Relaxed surfaces of Ba3Ca4Au4 (Immm)

Miller indices refer to the conventional cell with roughly a = 4.5 Å, b = 9.5 Å, c = 17.5 Å. A slab's termination, or an adsorbate's site, needn't be the most stable one. Unless it was free, the lattice is the bulk crystal's, which may come from another functional.

A (011) slab (4 Au, 3 Ba and 4 Ca atoms), relaxed in RPBE:
11
Lattice="4.4977 0 0 2.2488 10.1753 0 0 0 22.5378" pbc="T T F"
Ba 4.498 0.896 7.942
Ca 2.249 6.567 8.109
Au 2.249 3.356 9.055
Au 4.498 8.609 9.198
Ca 2.249 1.05 11.233
Ba 4.498 4.68 11.269
Ca 2.249 8.309 11.304
Au 4.498 0.75 13.34
Au 2.249 6.004 13.482
Ca 2.249 2.793 14.429
Ba 4.498 8.464 14.596

A (011) slab with CO2H added as an adsorbate (8 Au, 6 Ba, 1 C, 8 Ca, 1 H and 2 O atoms), relaxed in RPBE with the first 12 atoms held:
26
Lattice="8.9953 0 0 2.2488 10.1753 0 0 0 22.5378" pbc="T T F"
Ba 4.498 0.896 6.692
Ba 8.995 0.896 6.692
Ca 2.249 6.567 6.859
Ca 6.746 6.567 6.859
Au 2.249 3.356 7.805
Au 6.746 3.356 7.805
Au 4.498 8.609 7.948
Au 8.995 8.609 7.948
Ca 2.249 1.05 9.983
Ca 6.746 1.05 9.983
Ba 4.498 4.68 10.019
Ba 8.995 4.68 10.019
Ca 2.247 8.323 10.031
Ca 6.746 8.297 10.026
Au 4.498 0.62 12.019
Au 8.995 0.712 12.112
Au 2.236 6.034 12.189
Au 6.744 6.015 12.215
Ca 2.35 2.794 13.333
Ca 6.627 2.795 13.337
Ba 4.481 8.43 13.303
Ba 9.004 8.447 13.315
O 3.701 3.069 15.163
C 4.959 3.05 15.317
O 5.372 3.182 16.618
H 4.564 3.267 17.183

A (011) slab with CO2H added as an adsorbate (8 Au, 6 Ba, 1 C, 8 Ca, 1 H and 2 O atoms), relaxed in RPBE with the first 12 atoms held:
26
Lattice="8.9953 0 0 2.2488 10.1753 0 0 0 22.5378" pbc="T T F"
Ba 4.498 0.896 6.692
Ba 8.995 0.896 6.692
Ca 2.249 6.567 6.859
Ca 6.746 6.567 6.859
Au 2.249 3.356 7.805
Au 6.746 3.356 7.805
Au 4.498 8.609 7.948
Au 8.995 8.609 7.948
Ca 2.249 1.05 9.983
Ca 6.746 1.05 9.983
Ba 4.498 4.68 10.019
Ba 8.995 4.68 10.019
Ca 2.249 8.325 10.032
Ca 6.745 8.294 10.026
Au 4.498 0.607 12.014
Au 8.997 0.717 12.111
Au 2.235 6.039 12.186
Au 6.743 6.016 12.216
Ca 2.385 2.804 13.334
Ca 6.616 2.791 13.332
Ba 4.481 8.432 13.312
Ba 9.004 8.451 13.314
O 3.895 3.119 14.994
C 5.09 3.1 15.396
O 5.167 3.264 16.771
H 6.115 3.243 16.987

A (011) slab with CO2H added as an adsorbate (8 Au, 6 Ba, 1 C, 8 Ca, 1 H and 2 O atoms), relaxed in RPBE with the first 12 atoms held:
26
Lattice="8.9953 0 0 2.2488 10.1753 0 0 0 22.5378" pbc="T T F"
Ba 4.498 0.896 6.692
Ba 8.995 0.896 6.692
Ca 2.249 6.567 6.859
Ca 6.746 6.567 6.859
Au 2.249 3.356 7.805
Au 6.746 3.356 7.805
Au 4.498 8.609 7.948
Au 8.995 8.609 7.948
Ca 2.249 1.05 9.983
Ca 6.746 1.05 9.983
Ba 4.498 4.68 10.019
Ba 8.995 4.68 10.019
Ca 2.248 8.321 10.031
Ca 6.746 8.302 10.026
Au 4.498 0.637 12.025
Au 8.997 0.713 12.105
Au 2.242 6.031 12.194
Au 6.745 6.023 12.206
Ca 2.323 2.793 13.334
Ca 6.688 2.791 13.332
Ba 4.486 8.44 13.3
Ba 9.002 8.441 13.307
O 3.378 2.983 15.334
O 5.649 2.979 15.34
C 4.512 3.024 15.9
H 4.51 3.112 17.011

A (011) slab with H added as an adsorbate (8 Au, 6 Ba, 8 Ca and 1 H atoms), relaxed in RPBE with the first 12 atoms held:
23
Lattice="8.9953 0 0 2.2488 10.1753 0 0 0 22.5378" pbc="T T F"
Ba 4.498 0.896 6.692
Ba 8.995 0.896 6.692
Ca 2.249 6.567 6.859
Ca 6.746 6.567 6.859
Au 2.249 3.356 7.805
Au 6.746 3.356 7.805
Au 4.498 8.609 7.948
Au 8.995 8.609 7.948
Ca 2.249 1.05 9.983
Ca 6.746 1.05 9.983
Ba 4.498 4.68 10.019
Ba 8.995 4.68 10.019
Ca 2.242 8.325 10.051
Ca 6.749 8.315 10.057
H 2.252 3.264 10.806
Au 4.533 0.676 12.094
Au 8.953 0.682 12.089
Au 6.724 6.007 12.239
Au 2.259 6.141 12.311
Ca 2.238 2.848 12.973
Ca 6.749 2.77 13.172
Ba 8.972 8.424 13.375
Ba 4.503 8.539 13.358

A (011) slab with H added as an adsorbate (8 Au, 6 Ba, 8 Ca and 1 H atoms), relaxed in RPBE with the first 12 atoms held:
23
Lattice="8.9953 0 0 2.2488 10.1753 0 0 0 22.5378" pbc="T T F"
Ba 4.498 0.896 6.692
Ba 8.995 0.896 6.692
Ca 2.249 6.567 6.859
Ca 6.746 6.567 6.859
Au 2.249 3.356 7.805
Au 6.746 3.356 7.805
Au 4.498 8.609 7.948
Au 8.995 8.609 7.948
Ca 2.249 1.05 9.983
Ca 6.746 1.05 9.983
Ba 4.498 4.68 10.019
Ba 8.995 4.68 10.019
Ca 2.248 8.325 10.039
Ca 6.746 8.281 10.024
Au 4.496 0.573 12.005
Au 8.998 0.696 12.099
Au 2.248 6.027 12.205
Au 6.738 6.004 12.233
Ca 2.602 2.848 13.319
Ca 6.379 2.845 13.319
Ba 4.484 8.449 13.32
Ba 9.009 8.478 13.326
H 4.492 3.159 14.454

A (011) slab with H added as an adsorbate (8 Au, 6 Ba, 8 Ca and 1 H atoms), relaxed in RPBE with the first 12 atoms held:
23
Lattice="8.9953 0 0 2.2488 10.1753 0 0 0 22.5378" pbc="T T F"
Ba 4.498 0.896 6.692
Ba 8.995 0.896 6.692
Ca 2.249 6.567 6.859
Ca 6.746 6.567 6.859
Au 2.249 3.356 7.805
Au 6.746 3.356 7.805
Au 4.498 8.609 7.948
Au 8.995 8.609 7.948
Ca 2.249 1.05 9.983
Ca 6.746 1.05 9.983
Ba 4.498 4.68 10.019
Ba 8.995 4.68 10.019
Ca 6.743 8.322 10.05
Ca 2.249 8.315 10.116
Au 4.495 0.822 12.036
Au 8.995 0.785 12.094
Au 6.744 5.934 12.163
Au 2.239 5.994 12.269
Ca 2.229 2.8 13.157
Ca 6.764 2.786 13.16
Ba 4.673 8.42 13.543
Ba 8.81 8.417 13.537
H 6.744 8.339 14.941

A (011) slab with S added as an adsorbate (8 Au, 6 Ba, 8 Ca and 1 S atoms), relaxed in RPBE with the first 12 atoms held:
23
Lattice="8.9953 0 0 2.2488 10.1753 0 0 0 22.5378" pbc="T T F"
Ba 4.498 0.896 6.692
Ba 8.995 0.896 6.692
Ca 2.249 6.567 6.859
Ca 6.746 6.567 6.859
Au 2.249 3.356 7.805
Au 6.746 3.356 7.805
Au 4.498 8.609 7.948
Au 8.995 8.609 7.948
Ca 2.249 1.05 9.983
Ca 6.746 1.05 9.983
Ba 4.498 4.68 10.019
Ba 8.995 4.68 10.019
Ca 2.205 8.318 10.111
Ca 6.799 8.347 10.124
Au 9.051 0.752 11.968
Au 4.42 0.954 12.056
Au 2.492 6.043 12.173
Au 6.513 6.046 12.159
Ca 2.042 2.996 13.34
Ca 6.992 2.911 13.361
Ba 4.529 8.703 13.367
Ba 8.994 6.788 14.024
S 8.997 3.94 14.82

A (011) slab with S added as an adsorbate (8 Au, 6 Ba, 8 Ca and 1 S atoms), relaxed in RPBE with the first 12 atoms held:
23
Lattice="8.9953 0 0 2.2488 10.1753 0 0 0 22.5378" pbc="T T F"
Ba 4.498 0.896 6.692
Ba 8.995 0.896 6.692
Ca 2.249 6.567 6.859
Ca 6.746 6.567 6.859
Au 2.249 3.356 7.805
Au 6.746 3.356 7.805
Au 4.498 8.609 7.948
Au 8.995 8.609 7.948
Ca 2.249 1.05 9.983
Ca 6.746 1.05 9.983
Ba 4.498 4.68 10.019
Ba 8.995 4.68 10.019
Ca 6.747 8.264 10.034
Ca 2.248 8.324 10.108
Au 4.497 0.6 11.791
Au 8.996 0.695 12.149
Au 2.282 6.087 12.286
Au 6.706 6.075 12.299
Ca 2.524 2.471 13.422
Ca 6.476 2.486 13.423
Ba 4.617 8.649 13.49
Ba 8.862 8.668 13.493
S 4.506 0.877 14.672

A (011) slab (8 Au, 6 Ba and 8 Ca atoms), relaxed in RPBE with the first 12 atoms held:
22
Lattice="8.9953 0 0 2.2488 10.1753 0 0 0 22.5378" pbc="T T F"
Ba 4.498 0.896 6.692
Ba 8.995 0.896 6.692
Ca 2.249 6.567 6.859
Ca 6.746 6.567 6.859
Au 2.249 3.356 7.805
Au 6.746 3.356 7.805
Au 4.498 8.609 7.948
Au 8.995 8.609 7.948
Ca 2.249 1.05 9.983
Ca 6.746 1.05 9.983
Ba 4.498 4.68 10.019
Ba 8.995 4.68 10.019
Ca 2.248 8.31 10.053
Ca 6.745 8.309 10.055
Au 4.493 0.739 12.081
Au 8.994 0.741 12.081
Au 2.244 6.009 12.238
Au 6.74 6.013 12.239
Ca 2.243 2.795 13.171
Ca 6.744 2.793 13.17
Ba 8.993 8.447 13.348
Ba 4.494 8.458 13.348

A (011) slab with O added as an adsorbate (8 Au, 6 Ba, 8 Ca and 1 O atoms), relaxed in RPBE with the first 12 atoms held:
23
Lattice="8.9953 0 0 2.2488 10.1753 0 0 0 22.5378" pbc="T T F"
Ba 4.498 0.896 6.692
Ba 8.995 0.896 6.692
Ca 2.249 6.567 6.859
Ca 6.746 6.567 6.859
Au 2.249 3.356 7.805
Au 6.746 3.356 7.805
Au 4.498 8.609 7.948
Au 8.995 8.609 7.948
Ca 2.249 1.05 9.983
Ca 6.746 1.05 9.983
Ba 4.498 4.68 10.019
Ba 8.995 4.68 10.019
Ca 2.274 8.306 10.188
Ca 6.75 8.323 10.154
Au 9.049 0.843 11.955
Au 4.425 1.255 12.001
Au 3.055 6.295 12.435
Au 6.043 6.312 12.38
Ca 7.167 3.223 13.231
Ca 1.917 3.3 13.212
Ba 4.597 9.159 13.544
O 9.015 4.298 13.553
Ba 9.031 6.692 13.753

A (011) slab with O added as an adsorbate (8 Au, 6 Ba, 8 Ca and 1 O atoms), relaxed in RPBE with the first 12 atoms held:
23
Lattice="8.9953 0 0 2.2488 10.1753 0 0 0 22.5378" pbc="T T F"
Ba 4.498 0.896 6.692
Ba 8.995 0.896 6.692
Ca 2.249 6.567 6.859
Ca 6.746 6.567 6.859
Au 2.249 3.356 7.805
Au 6.746 3.356 7.805
Au 4.498 8.609 7.948
Au 8.995 8.609 7.948
Ca 2.249 1.05 9.983
Ca 6.746 1.05 9.983
Ba 4.498 4.68 10.019
Ba 8.995 4.68 10.019
Ca 2.241 8.334 10.052
Ca 6.751 8.299 10.072
O 2.263 3.202 10.794
Au 4.602 0.579 12.142
Au 8.887 0.589 12.143
Au 6.723 5.993 12.281
Au 2.285 6.299 12.381
Ca 2.252 2.914 12.853
Ca 6.743 2.743 13.212
Ba 8.969 8.429 13.4
Ba 4.505 8.569 13.4
